Relaxed structures: P63/mmc Ti3SiC2(0001) on Im-3m Li(110)

15 cells of Ti3SiC2(0001) on 14 of Li(110), with [11-20] along [1-1-5]; the film is strained by −0.1% and −2.1% in the plane and +0.7% along its normal. The learned potential PET-MAD placed the film on the substrate, for up to three pairs of terminations. DFT then relaxed up to 6 Å on each side of the interface, with the rest of the substrate held and the rest of the film rigid, and the same atoms of each slab alone.

The interface (60 C, 70 Li, 30 Si and 90 Ti atoms), relaxed in r2SCAN+rVV10:
250
Lattice="7.0198 5.6728 0 -7.0198 11.3457 0 0 0 40.96" pbc="T T F"
Li -0.009 0.017 6.751
Li -1.011 2.853 6.751
Li 1.997 2.853 6.751
Li -2.014 5.69 6.751
Li 0.994 5.69 6.751
Li 4.003 5.69 6.751
Li -3.017 8.526 6.751
Li -0.009 8.526 6.751
Li 3 8.526 6.751
Li -4.02 11.363 6.751
Li -1.012 11.363 6.751
Li 1.997 11.363 6.751
Li -2.014 14.199 6.751
Li 0.994 14.199 6.751
Li 1.008 1.421 9.112
Li 0.005 4.258 9.112
Li 3.013 4.258 9.112
Li -4.006 7.094 9.112
Li -0.998 7.094 9.112
Li 2.011 7.094 9.112
Li 5.019 7.094 9.112
Li -5.009 9.931 9.112
Li -2.001 9.931 9.112
Li 1.008 9.931 9.112
Li 4.016 9.931 9.112
Li -3.004 12.767 9.112
Li 0.005 12.767 9.112
Li -0.998 15.603 9.112
Li 0 0 11.527
Li -1.003 2.836 11.527
Li 2.006 2.836 11.527
Li -2.006 5.673 11.527
Li 1.003 5.673 11.527
Li 4.011 5.673 11.527
Li -3.009 8.509 11.527
Li 0 8.509 11.527
Li 3.008 8.509 11.527
Li -4.011 11.346 11.527
Li -1.003 11.346 11.527
Li 2.006 11.346 11.527
Li -2.006 14.182 11.527
Li 1.003 14.182 11.527
Li 1.147 1.353 13.812
Li 0.22 4.156 13.945
Li 3.217 4.218 13.927
Li -1.04 6.903 13.899
Li -4.051 7.008 13.853
Li 2.081 6.988 13.916
Li -1.961 9.808 13.924
Li -4.948 9.86 13.906
Li -2.951 12.663 13.934
Li 5.092 7.147 13.964
Li 4.095 9.939 14.003
Li -0.025 12.795 13.972
Li -0.848 15.661 14.011
Li 1.038 9.78 14.192
Li -0.006 1.238 16.444
Li 2.317 2.952 16.438
Li -3.721 8.427 16.402
Li -4.289 11.456 16.419
Li 1.155 11.815 16.492
Li 4.678 5.306 16.561
Li -0.57 7.751 16.579
Li -0.742 3.976 16.712
Li 1.627 5.8 16.664
Li 3.49 8.233 16.67
Li -1.904 13.608 16.703
Li -2.898 5.788 16.831
Li -1.702 10.41 16.872
Li 0.648 15.079 16.888
Si 3.714 3.846 18.446
Si -0.748 5.864 18.439
Si 5.556 7.746 18.416
Si 2.615 10.068 18.366
Si 1.662 1.359 18.514
Si 1.131 3.931 18.471
Si 6.563 5.465 18.484
Si 3.421 6.401 18.52
Si 1.139 7.567 18.494
Si -2.265 8.225 18.485
Si -4.22 9.888 18.489
Si 0.234 10.535 18.507
Si -2.87 12.027 18.489
Si 2.541 12.626 18.531
Si -0.081 13.108 18.468
Ti -1.473 10.324 20.516
Ti -1.91 13.354 20.543
Ti 0.447 15.234 20.513
Ti -0.029 1.25 20.605
Ti 2.299 3.104 20.608
Ti -0.5 4.25 20.558
Ti 4.64 5.058 20.566
Ti -3.316 5.445 20.558
Ti 1.818 6.125 20.577
Ti -0.939 7.307 20.586
Ti 4.145 8.035 20.582
Ti -3.768 8.424 20.628
Ti 1.354 9.199 20.59
Ti -4.249 11.47 20.623
Ti 0.915 12.194 20.616
C -2.238 4.018 21.628
C -1.276 14.994 21.625
C 0.581 2.883 21.702
C 2.927 4.769 21.688
C 0.112 5.89 21.691
C 5.251 6.676 21.694
C -2.673 7.042 21.698
C 2.442 7.786 21.68
C -0.361 8.955 21.664
C -3.151 10.072 21.701
C 2.01 10.827 21.697
C -5.98 11.188 21.68
C -0.836 11.957 21.663
C -3.61 13.096 21.703
C 1.513 13.858 21.68
Ti 1.676 1.492 22.994
Ti -1.14 2.634 22.974
Ti 4.025 3.389 22.97
Ti 1.206 4.515 22.982
Ti 6.354 5.276 22.968
Ti -1.6 5.654 22.968
Ti 3.542 6.409 22.978
Ti 0.737 7.545 22.979
Ti -2.061 8.688 22.976
Ti 3.077 9.438 22.97
Ti -4.884 9.813 22.979
Ti 0.264 10.574 22.973
Ti -2.53 11.709 22.974
Ti 2.616 12.464 22.99
Ti -0.202 13.601 22.963
C -0.042 1.244 24.252
C 2.298 3.135 24.252
C -0.51 4.269 24.252
C 4.637 5.026 24.252
C -3.318 5.404 24.252
C 1.83 6.16 24.252
C -0.978 7.295 24.252
C 4.17 8.051 24.252
C -3.786 8.429 24.252
C 1.362 9.186 24.252
C -1.446 10.32 24.252
C -4.254 11.455 24.252
C 0.894 12.211 24.252
C -1.914 13.346 24.252
C 0.426 15.237 24.252
Ti 0.579 2.883 25.371
Ti -2.229 4.018 25.371
Ti 2.919 4.774 25.371
Ti 0.111 5.909 25.371
Ti 5.258 6.665 25.371
Ti -2.697 7.043 25.371
Ti 2.451 7.8 25.371
Ti -0.357 8.934 25.371
Ti -3.165 10.069 25.371
Ti 1.983 10.825 25.371
Ti -5.973 11.203 25.371
Ti -0.825 11.96 25.371
Ti -3.633 13.094 25.371
Ti 1.515 13.851 25.371
Ti -1.293 14.985 25.371
Si 1.658 1.5 27.409
Si -1.15 2.635 27.409
Si 3.998 3.391 27.409
Si 1.19 4.526 27.409
Si 6.338 5.282 27.409
Si -1.618 5.661 27.409
Si 3.53 6.417 27.409
Si 0.722 7.552 27.409
Si -2.086 8.686 27.409
Si 3.062 9.442 27.409
Si -4.894 9.821 27.409
Si 0.254 10.577 27.409
Si -2.554 11.712 27.409
Si 2.594 12.468 27.409
Si -0.214 13.602 27.409
Ti 0.573 2.888 29.448
Ti -2.235 4.022 29.448
Ti 2.913 4.779 29.448
Ti 0.105 5.913 29.448
Ti 5.253 6.67 29.448
Ti -2.703 7.048 29.448
Ti 2.445 7.804 29.448
Ti -0.363 8.939 29.448
Ti -3.171 10.073 29.448
Ti 1.977 10.83 29.448
Ti -5.979 11.208 29.448
Ti -0.831 11.964 29.448
Ti -3.639 13.099 29.448
Ti 1.509 13.855 29.448
Ti -1.299 14.99 29.448
C -0.046 1.247 30.558
C 2.294 3.138 30.558
C -0.514 4.272 30.558
C 4.634 5.029 30.558
C -3.322 5.407 30.558
C 1.826 6.163 30.558
C -0.982 7.298 30.558
C 4.166 8.054 30.558
C -3.79 8.432 30.558
C 1.358 9.189 30.558
C -1.45 10.323 30.558
C -4.258 11.458 30.558
C 0.89 12.214 30.558
C -1.918 13.349 30.558
C 0.422 15.24 30.558
Ti 1.671 1.499 31.844
Ti -1.137 2.633 31.844
Ti 4.011 3.39 31.844
Ti 1.203 4.524 31.844
Ti 6.351 5.281 31.844
Ti -1.605 5.659 31.844
Ti 3.543 6.415 31.844
Ti 0.735 7.55 31.844
Ti -2.073 8.684 31.844
Ti 3.075 9.441 31.844
Ti -4.881 9.819 31.844
Ti 0.267 10.575 31.844
Ti -2.541 11.71 31.844
Ti 2.607 12.466 31.844
Ti -0.201 13.601 31.844
C 0.581 2.884 33.16
C -2.227 4.018 33.16
C 2.921 4.775 33.16
C 0.113 5.909 33.16
C 5.261 6.666 33.16
C -2.695 7.044 33.16
C 2.453 7.8 33.16
C -0.355 8.935 33.16
C -3.163 10.069 33.16
C 1.985 10.826 33.16
C -5.971 11.204 33.16
C -0.823 11.96 33.16
C -3.631 13.095 33.16
C 1.517 13.851 33.16
C -1.291 14.986 33.16
Ti -0.038 1.243 34.235
Ti 2.302 3.134 34.235
Ti -0.506 4.269 34.235
Ti 4.642 5.025 34.235
Ti -3.313 5.403 34.235
Ti 1.834 6.16 34.235
Ti -0.974 7.294 34.235
Ti 4.174 8.051 34.235
Ti -3.781 8.429 34.235
Ti 1.366 9.185 34.235
Ti -1.442 10.32 34.235
Ti -4.25 11.454 34.235
Ti 0.898 12.211 34.235
Ti -1.91 13.345 34.235
Ti 0.43 15.236 34.235

The strained slab of P63/mmc Ti3SiC2(0001) alone (60 C, 30 Si and 90 Ti atoms), relaxed in r2SCAN+rVV10:
180
Lattice="7.0198 5.6728 0 -7.0198 11.3457 0 0 0 30.24" pbc="T T F"
Si 1.005 2.848 7.224
Si -3.783 10.21 7.177
Si 1.546 14.181 7.151
Si -1.257 2.684 7.299
Si 6.303 5.118 7.284
Si 4.333 6.474 7.343
Si -3.977 6.771 7.332
Si 0.063 8.225 7.292
Si -2.256 8.351 7.259
Si 2.713 10.103 7.287
Si 0.231 10.556 7.269
Si -1.889 11.824 7.286
Si -5.617 11.874 7.329
Si -0.736 14.075 7.285
Si -1.935 4.921 7.402
Ti -0.069 1.204 9.449
Ti 1.856 6.162 9.396
Ti -1.445 10.25 9.439
Ti 0.92 12.208 9.386
Ti 2.287 3.071 9.479
Ti -0.529 4.183 9.466
Ti 4.686 5.009 9.506
Ti -1.033 7.256 9.465
Ti 4.189 8.081 9.462
Ti -3.808 8.412 9.491
Ti 1.324 9.21 9.47
Ti -4.223 11.421 9.514
Ti -1.894 13.309 9.523
Ti 0.42 15.238 9.489
Ti 3.674 11.077 9.564
C 2.905 4.76 10.487
C 0.129 5.876 10.484
C 2.438 7.767 10.49
C -0.816 11.929 10.547
C 0.6 2.843 10.578
C -2.225 3.994 10.61
C 5.245 6.645 10.586
C -2.702 7.029 10.612
C -0.37 8.895 10.58
C -3.157 10.047 10.59
C 1.951 10.818 10.591
C -5.965 11.187 10.59
C -3.629 13.065 10.564
C 1.5 13.832 10.57
C -1.285 14.962 10.604
Ti 1.204 4.502 11.846
Ti 0.729 7.519 11.845
Ti 1.667 1.469 11.87
Ti -1.14 2.601 11.868
Ti 4.004 3.368 11.872
Ti 6.355 5.26 11.876
Ti -1.598 5.631 11.874
Ti 3.533 6.393 11.853
Ti -2.077 8.657 11.871
Ti 3.062 9.411 11.875
Ti -4.885 9.797 11.878
Ti 0.257 10.552 11.858
Ti -2.53 11.675 11.878
Ti 2.589 12.448 11.877
Ti -0.198 13.569 11.865
C -0.05 1.22 13.14
C 2.289 3.111 13.14
C -0.518 4.246 13.14
C 4.629 5.002 13.14
C -3.326 5.38 13.14
C 1.821 6.137 13.14
C -0.986 7.271 13.14
C 4.161 8.028 13.14
C -3.794 8.406 13.14
C 1.353 9.162 13.14
C -1.454 10.297 13.14
C -4.262 11.431 13.14
C 0.885 12.188 13.14
C -1.922 13.322 13.14
C 0.418 15.213 13.14
Ti 0.57 2.86 14.259
Ti -2.237 3.994 14.259
Ti 2.91 4.751 14.259
Ti 0.103 5.885 14.259
Ti 5.25 6.642 14.259
Ti -2.705 7.02 14.259
Ti 2.442 7.776 14.259
Ti -0.365 8.911 14.259
Ti -3.173 10.046 14.259
Ti 1.974 10.802 14.259
Ti -5.981 11.18 14.259
Ti -0.833 11.936 14.259
Ti -3.641 13.071 14.259
Ti 1.506 13.827 14.259
Ti -1.301 14.962 14.259
Si 1.65 1.477 16.298
Si -1.158 2.612 16.298
Si 3.99 3.368 16.298
Si 1.182 4.503 16.298
Si 6.33 5.259 16.298
Si -1.626 5.637 16.298
Si 3.522 6.394 16.298
Si 0.714 7.528 16.298
Si -2.094 8.663 16.298
Si 3.054 9.419 16.298
Si -4.902 9.797 16.298
Si 0.246 10.554 16.298
Si -2.562 11.688 16.298
Si 2.586 12.445 16.298
Si -0.222 13.579 16.298
Ti 0.565 2.865 18.337
Ti -2.243 3.999 18.337
Ti 2.905 4.755 18.337
Ti 0.097 5.89 18.337
Ti 5.245 6.646 18.337
Ti -2.711 7.025 18.337
Ti 2.437 7.781 18.337
Ti -0.371 8.916 18.337
Ti -3.179 10.05 18.337
Ti 1.969 10.806 18.337
Ti -5.987 11.185 18.337
Ti -0.839 11.941 18.337
Ti -3.647 13.076 18.337
Ti 1.501 13.832 18.337
Ti -1.307 14.967 18.337
C -0.054 1.224 19.446
C 2.286 3.115 19.446
C -0.522 4.249 19.446
C 4.625 5.005 19.446
C -3.33 5.384 19.446
C 1.818 6.14 19.446
C -0.99 7.275 19.446
C 4.158 8.031 19.446
C -3.798 8.409 19.446
C 1.35 9.165 19.446
C -1.458 10.3 19.446
C -4.266 11.435 19.446
C 0.882 12.191 19.446
C -1.926 13.326 19.446
C 0.414 15.216 19.446
Ti 1.663 1.476 20.732
Ti -1.145 2.61 20.732
Ti 4.003 3.366 20.732
Ti 1.195 4.501 20.732
Ti 6.343 5.258 20.732
Ti -1.613 5.636 20.732
Ti 3.535 6.392 20.732
Ti 0.727 7.527 20.732
Ti -2.081 8.661 20.732
Ti 3.067 9.418 20.732
Ti -4.889 9.796 20.732
Ti 0.259 10.552 20.732
Ti -2.549 11.687 20.732
Ti 2.599 12.443 20.732
Ti -0.209 13.578 20.732
C 0.573 2.861 22.049
C -2.235 3.995 22.049
C 2.913 4.752 22.049
C 0.105 5.886 22.049
C 5.253 6.642 22.049
C -2.703 7.021 22.049
C 2.445 7.777 22.049
C -0.363 8.912 22.049
C -3.171 10.046 22.049
C 1.977 10.803 22.049
C -5.979 11.181 22.049
C -0.831 11.937 22.049
C -3.639 13.072 22.049
C 1.509 13.828 22.049
C -1.299 14.963 22.049
Ti -0.046 1.22 23.123
Ti 2.294 3.111 23.123
Ti -0.514 4.245 23.123
Ti 4.634 5.002 23.123
Ti -3.322 5.38 23.123
Ti 1.826 6.136 23.123
Ti -0.982 7.271 23.123
Ti 4.166 8.027 23.123
Ti -3.79 8.406 23.123
Ti 1.358 9.162 23.123
Ti -1.45 10.296 23.123
Ti -4.258 11.431 23.123
Ti 0.89 12.188 23.123
Ti -1.918 13.322 23.123
Ti 0.422 15.213 23.123

The interface (60 C, 70 Li, 30 Si and 90 Ti atoms), relaxed in r2SCAN+rVV10:
250
Lattice="7.0198 5.6728 0 -7.0198 11.3457 0 0 0 43.2" pbc="T T F"
Li -0.009 0.017 7.572
Li -1.011 2.853 7.572
Li 1.997 2.853 7.572
Li -2.014 5.69 7.572
Li 0.994 5.69 7.572
Li 4.003 5.69 7.572
Li -3.017 8.526 7.572
Li -0.009 8.526 7.572
Li 3 8.526 7.572
Li -4.02 11.363 7.572
Li -1.012 11.363 7.572
Li 1.997 11.363 7.572
Li -2.014 14.199 7.572
Li 0.994 14.199 7.572
Li 1.008 1.421 9.933
Li 0.005 4.258 9.933
Li 3.013 4.258 9.933
Li -4.006 7.094 9.933
Li -0.998 7.094 9.933
Li 2.011 7.094 9.933
Li 5.019 7.094 9.933
Li -5.009 9.931 9.933
Li -2.001 9.931 9.933
Li 1.008 9.931 9.933
Li 4.016 9.931 9.933
Li -3.004 12.767 9.933
Li 0.005 12.767 9.933
Li -0.998 15.603 9.933
Li 0 0 12.348
Li -1.003 2.836 12.348
Li 2.006 2.836 12.348
Li -2.006 5.673 12.348
Li 1.003 5.673 12.348
Li 4.011 5.673 12.348
Li -3.009 8.509 12.348
Li 0 8.509 12.348
Li 3.008 8.509 12.348
Li -4.011 11.346 12.348
Li -1.003 11.346 12.348
Li 2.006 11.346 12.348
Li -2.006 14.182 12.348
Li 1.003 14.182 12.348
Li 1.024 1.391 14.748
Li 0.011 4.197 14.705
Li -0.997 7.001 14.712
Li 5.041 7.145 14.709
Li -1.985 9.833 14.743
Li 4.029 9.949 14.714
Li -0.981 15.663 14.742
Li 3.05 4.213 14.786
Li -3.996 7.091 14.75
Li 2.021 7.071 14.796
Li -4.993 9.916 14.759
Li 0.999 9.933 14.792
Li -2.965 12.691 14.771
Li 0.004 12.805 14.772
Li 2.161 2.585 17.244
Li 1.086 5.314 17.225
Li 4.041 5.943 17.249
Li 2.949 8.797 17.236
Li -0.935 2.804 17.276
Li -2.023 5.625 17.284
Li 0.014 8.166 17.258
Li -2.973 8.458 17.305
Li -3.898 11.219 17.285
Li -0.963 11.19 17.274
Li -6.959 11.34 17.299
Li 1.936 11.551 17.257
Li -1.947 14.283 17.27
Li 1.002 14.263 17.283
Ti 1.347 3.052 19.872
Ti -1.434 4.187 19.873
Ti 3.701 4.915 19.863
Ti 0.897 6.095 19.875
Ti 6.039 6.827 19.871
Ti -1.887 7.223 19.87
Ti 3.249 7.957 19.873
Ti -4.707 8.36 19.87
Ti 0.45 9.139 19.867
Ti -2.361 10.242 19.863
Ti 2.793 11.003 19.874
Ti -5.196 11.376 19.87
Ti -0.018 12.16 19.864
Ti -2.845 13.246 19.859
Ti -0.503 15.164 19.866
C 0.745 1.413 20.931
C 3.084 3.295 20.921
C 0.284 4.446 20.93
C 5.423 5.192 20.927
C -2.514 5.58 20.929
C 2.625 6.325 20.922
C -0.174 7.483 20.927
C 4.964 8.221 20.93
C -2.985 8.605 20.924
C 2.166 9.362 20.925
C -5.802 9.737 20.93
C -0.644 10.507 20.922
C -3.462 11.622 20.922
C 1.696 12.39 20.928
C -1.123 13.522 20.922
Ti 1.999 4.692 22.247
Ti -0.804 5.832 22.25
Ti 4.337 6.58 22.248
Ti -3.611 6.968 22.247
Ti 1.535 7.723 22.248
Ti -1.269 8.86 22.246
Ti 3.873 9.611 22.249
Ti -4.082 9.992 22.246
Ti 1.07 10.752 22.247
Ti -1.741 11.882 22.244
Ti -4.554 13.012 22.247
Ti 0.598 13.774 22.247
Ti -2.214 14.901 22.245
Ti 0.125 16.795 22.249
Ti -0.342 2.802 22.25
C 1.378 3.055 23.517
C -1.429 4.191 23.517
C 3.717 4.945 23.516
C 0.912 6.082 23.517
C 6.057 6.837 23.517
C -1.895 7.218 23.516
C 3.251 7.972 23.517
C -4.704 8.352 23.516
C 0.445 9.109 23.515
C -2.364 10.242 23.515
C 2.785 11 23.517
C -5.174 11.376 23.517
C -0.024 12.133 23.515
C -2.834 13.266 23.515
C -0.494 15.157 23.516
Ti 0.758 1.417 24.629
Ti 3.098 3.308 24.629
Ti 0.29 4.443 24.629
Ti 5.438 5.199 24.629
Ti -2.517 5.577 24.629
Ti 2.63 6.333 24.629
Ti -0.178 7.468 24.629
Ti 4.97 8.224 24.629
Ti -2.985 8.603 24.629
Ti 2.162 9.359 24.629
Ti -5.793 9.737 24.629
Ti -0.645 10.494 24.629
Ti -3.453 11.628 24.629
Ti 1.694 12.384 24.629
Ti -1.113 13.519 24.629
Si -0.318 2.8 26.667
Si 2.022 4.691 26.667
Si -0.786 5.826 26.667
Si 4.362 6.582 26.667
Si -3.594 6.96 26.667
Si 1.554 7.717 26.667
Si -1.254 8.851 26.667
Si 3.894 9.608 26.667
Si -4.062 9.986 26.667
Si 1.086 10.742 26.667
Si -6.87 11.12 26.667
Si -1.722 11.877 26.667
Si -4.53 13.011 26.667
Si 0.618 13.768 26.667
Si -2.19 14.902 26.667
Ti 0.764 1.413 28.704
Ti 3.104 3.304 28.704
Ti 0.297 4.439 28.704
Ti 5.444 5.195 28.704
Ti -2.511 5.574 28.704
Ti 2.636 6.33 28.704
Ti -0.172 7.465 28.704
Ti 4.976 8.221 28.704
Ti -2.979 8.599 28.704
Ti 2.168 9.355 28.704
Ti -5.787 9.734 28.704
Ti -0.64 10.49 28.704
Ti -3.447 11.625 28.704
Ti 1.7 12.381 28.704
Ti -1.107 13.516 28.704
C 1.385 3.053 29.824
C -1.423 4.187 29.824
C 3.725 4.943 29.824
C 0.917 6.078 29.824
C 6.065 6.834 29.824
C -1.891 7.213 29.824
C 3.257 7.969 29.824
C -4.699 8.347 29.824
C 0.449 9.104 29.824
C -2.359 10.238 29.824
C 2.789 10.994 29.824
C -5.167 11.373 29.824
C -0.019 12.129 29.824
C -2.827 13.264 29.824
C -0.487 15.155 29.824
Ti -0.335 2.802 31.117
Ti 2.005 4.693 31.117
Ti -0.803 5.828 31.117
Ti 4.345 6.584 31.117
Ti -3.611 6.962 31.117
Ti 1.537 7.719 31.117
Ti -1.271 8.853 31.117
Ti 3.877 9.61 31.117
Ti -4.079 9.988 31.117
Ti 1.069 10.744 31.117
Ti -1.739 11.879 31.117
Ti -4.547 13.013 31.117
Ti 0.601 13.77 31.117
Ti -2.207 14.904 31.117
Ti 0.133 16.795 31.117
C 0.755 1.414 32.4
C 3.095 3.305 32.4
C 0.287 4.439 32.4
C 5.435 5.196 32.4
C -2.521 5.574 32.4
C 2.627 6.33 32.4
C -0.181 7.465 32.4
C 4.967 8.221 32.4
C -2.989 8.6 32.4
C 2.159 9.356 32.4
C -5.796 9.734 32.4
C -0.649 10.49 32.4
C -3.457 11.625 32.4
C 1.691 12.381 32.4
C -1.117 13.516 32.4
Ti 1.376 3.055 33.53
Ti -1.431 4.189 33.53
Ti 3.716 4.946 33.53
Ti 0.908 6.08 33.53
Ti 6.056 6.837 33.53
Ti -1.899 7.215 33.53
Ti 3.248 7.971 33.53
Ti -4.707 8.349 33.53
Ti 0.44 9.106 33.53
Ti -2.367 10.24 33.53
Ti 2.78 10.997 33.53
Ti -5.175 11.375 33.53
Ti -0.028 12.131 33.53
Ti -2.835 13.266 33.53
Ti -0.496 15.157 33.53
Si -0.353 2.814 35.65
Si 1.986 4.705 35.65
Si -0.821 5.84 35.65
Si 4.326 6.596 35.65
Si -3.629 6.974 35.65
Si 1.519 7.731 35.65
Si -1.289 8.865 35.65
Si 3.858 9.622 35.65
Si -4.097 10 35.65
Si 1.051 10.756 35.65
Si -1.757 11.891 35.65
Si -4.565 13.025 35.65
Si 0.583 13.782 35.65
Si -2.225 14.916 35.65
Si 0.115 16.807 35.65

The strained slab of P63/mmc Ti3SiC2(0001) alone (60 C, 30 Si and 90 Ti atoms), relaxed in r2SCAN+rVV10:
180
Lattice="7.0198 5.6728 0 -7.0198 11.3457 0 0 0 30.24" pbc="T T F"
Ti 1.375 3.061 7.244
Ti -1.433 4.196 7.244
Ti 3.715 4.952 7.244
Ti 0.907 6.087 7.244
Ti 6.055 6.843 7.244
Ti -1.901 7.221 7.244
Ti 3.247 7.978 7.244
Ti -4.709 8.356 7.244
Ti 0.439 9.112 7.244
Ti -2.369 10.247 7.244
Ti 2.779 11.003 7.244
Ti -5.177 11.381 7.244
Ti -0.029 12.138 7.244
Ti -2.837 13.272 7.244
Ti -0.497 15.163 7.244
C 0.756 1.422 8.293
C 3.096 3.313 8.293
C 0.288 4.447 8.293
C 5.436 5.204 8.293
C -2.52 5.582 8.293
C 2.628 6.338 8.293
C -0.18 7.473 8.293
C 4.968 8.229 8.293
C -2.988 8.607 8.293
C 2.16 9.364 8.293
C -5.796 9.742 8.293
C -0.648 10.498 8.293
C -3.456 11.633 8.293
C 1.692 12.389 8.293
C -1.116 13.524 8.293
Ti -0.336 2.808 9.624
Ti 2.004 4.699 9.624
Ti -0.804 5.834 9.624
Ti 4.344 6.59 9.624
Ti -3.612 6.969 9.624
Ti 1.536 7.725 9.624
Ti -1.272 8.86 9.624
Ti 3.876 9.616 9.624
Ti -4.08 9.994 9.624
Ti 1.068 10.75 9.624
Ti -1.74 11.885 9.624
Ti -4.548 13.02 9.624
Ti 0.6 13.776 9.624
Ti -2.208 14.911 9.624
Ti 0.132 16.801 9.624
C 1.382 3.059 10.894
C -1.426 4.194 10.894
C 3.722 4.95 10.894
C 0.914 6.085 10.894
C 6.062 6.841 10.894
C -1.894 7.22 10.894
C 3.254 7.976 10.894
C -4.702 8.354 10.894
C 0.446 9.111 10.894
C -2.362 10.245 10.894
C 2.786 11.001 10.894
C -5.17 11.38 10.894
C -0.022 12.136 10.894
C -2.83 13.271 10.894
C -0.49 15.162 10.894
Ti 0.762 1.419 12.004
Ti 3.102 3.31 12.004
Ti 0.294 4.445 12.004
Ti 5.442 5.201 12.004
Ti -2.514 5.579 12.004
Ti 2.634 6.335 12.004
Ti -0.174 7.47 12.004
Ti 4.974 8.226 12.004
Ti -2.982 8.605 12.004
Ti 2.166 9.361 12.004
Ti -5.79 9.739 12.004
Ti -0.642 10.496 12.004
Ti -3.45 11.63 12.004
Ti 1.698 12.386 12.004
Ti -1.11 13.521 12.004
Si -0.314 2.802 14.041
Si 2.026 4.693 14.041
Si -0.782 5.828 14.041
Si 4.366 6.584 14.041
Si -3.59 6.962 14.041
Si 1.558 7.719 14.041
Si -1.25 8.853 14.041
Si 3.898 9.61 14.041
Si -4.058 9.988 14.041
Si 1.09 10.744 14.041
Si -6.866 11.122 14.041
Si -1.718 11.879 14.041
Si -4.526 13.013 14.041
Si 0.622 13.77 14.041
Si -2.186 14.904 14.041
Ti 0.768 1.415 16.078
Ti 3.108 3.307 16.078
Ti 0.3 4.441 16.078
Ti 5.448 5.197 16.078
Ti -2.508 5.576 16.078
Ti 2.64 6.332 16.078
Ti -0.168 7.466 16.078
Ti 4.98 8.223 16.078
Ti -2.976 8.601 16.078
Ti 2.172 9.357 16.078
Ti -5.784 9.736 16.078
Ti -0.636 10.492 16.078
Ti -3.444 11.627 16.078
Ti 1.704 12.383 16.078
Ti -1.104 13.518 16.078
C 1.389 3.054 17.198
C -1.419 4.189 17.198
C 3.729 4.945 17.198
C 0.921 6.08 17.198
C 6.069 6.836 17.198
C -1.887 7.215 17.198
C 3.261 7.971 17.198
C -4.695 8.349 17.198
C 0.453 9.105 17.198
C -2.355 10.24 17.198
C 2.793 10.996 17.198
C -5.163 11.375 17.198
C -0.015 12.131 17.198
C -2.823 13.266 17.198
C -0.483 15.157 17.198
Ti -0.331 2.804 18.491
Ti 2.009 4.695 18.491
Ti -0.799 5.83 18.491
Ti 4.349 6.586 18.491
Ti -3.607 6.964 18.491
Ti 1.541 7.721 18.491
Ti -1.267 8.855 18.491
Ti 3.881 9.612 18.491
Ti -4.075 9.99 18.491
Ti 1.073 10.746 18.491
Ti -6.883 11.124 18.491
Ti -1.735 11.881 18.491
Ti -4.543 13.015 18.491
Ti 0.605 13.772 18.491
Ti -2.203 14.906 18.491
C 0.759 1.416 19.774
C 3.099 3.307 19.774
C 0.291 4.441 19.774
C 5.439 5.198 19.774
C -2.517 5.576 19.774
C 2.631 6.332 19.774
C -0.177 7.467 19.774
C 4.971 8.223 19.774
C -2.985 8.601 19.774
C 2.163 9.358 19.774
C -5.793 9.736 19.774
C -0.645 10.492 19.774
C -3.453 11.627 19.774
C 1.695 12.383 19.774
C -1.113 13.518 19.774
Ti 1.38 3.057 20.905
Ti -1.428 4.191 20.905
Ti 3.72 4.948 20.905
Ti 0.912 6.082 20.905
Ti 6.06 6.839 20.905
Ti -1.896 7.217 20.905
Ti 3.252 7.973 20.905
Ti -4.704 8.351 20.905
Ti 0.444 9.108 20.905
Ti -2.364 10.242 20.905
Ti 2.784 10.999 20.905
Ti -5.172 11.377 20.905
Ti -0.024 12.133 20.905
Ti -2.832 13.268 20.905
Ti -0.492 15.159 20.905
Si -0.35 2.816 23.024
Si 1.99 4.707 23.024
Si -0.818 5.842 23.024
Si 4.33 6.598 23.024
Si -3.625 6.976 23.024
Si 1.522 7.733 23.024
Si -1.286 8.867 23.024
Si 3.862 9.624 23.024
Si -4.093 10.002 23.024
Si 1.054 10.758 23.024
Si -1.754 11.893 23.024
Si -4.561 13.027 23.024
Si 0.586 13.784 23.024
Si -2.221 14.918 23.024
Si 0.118 16.809 23.024
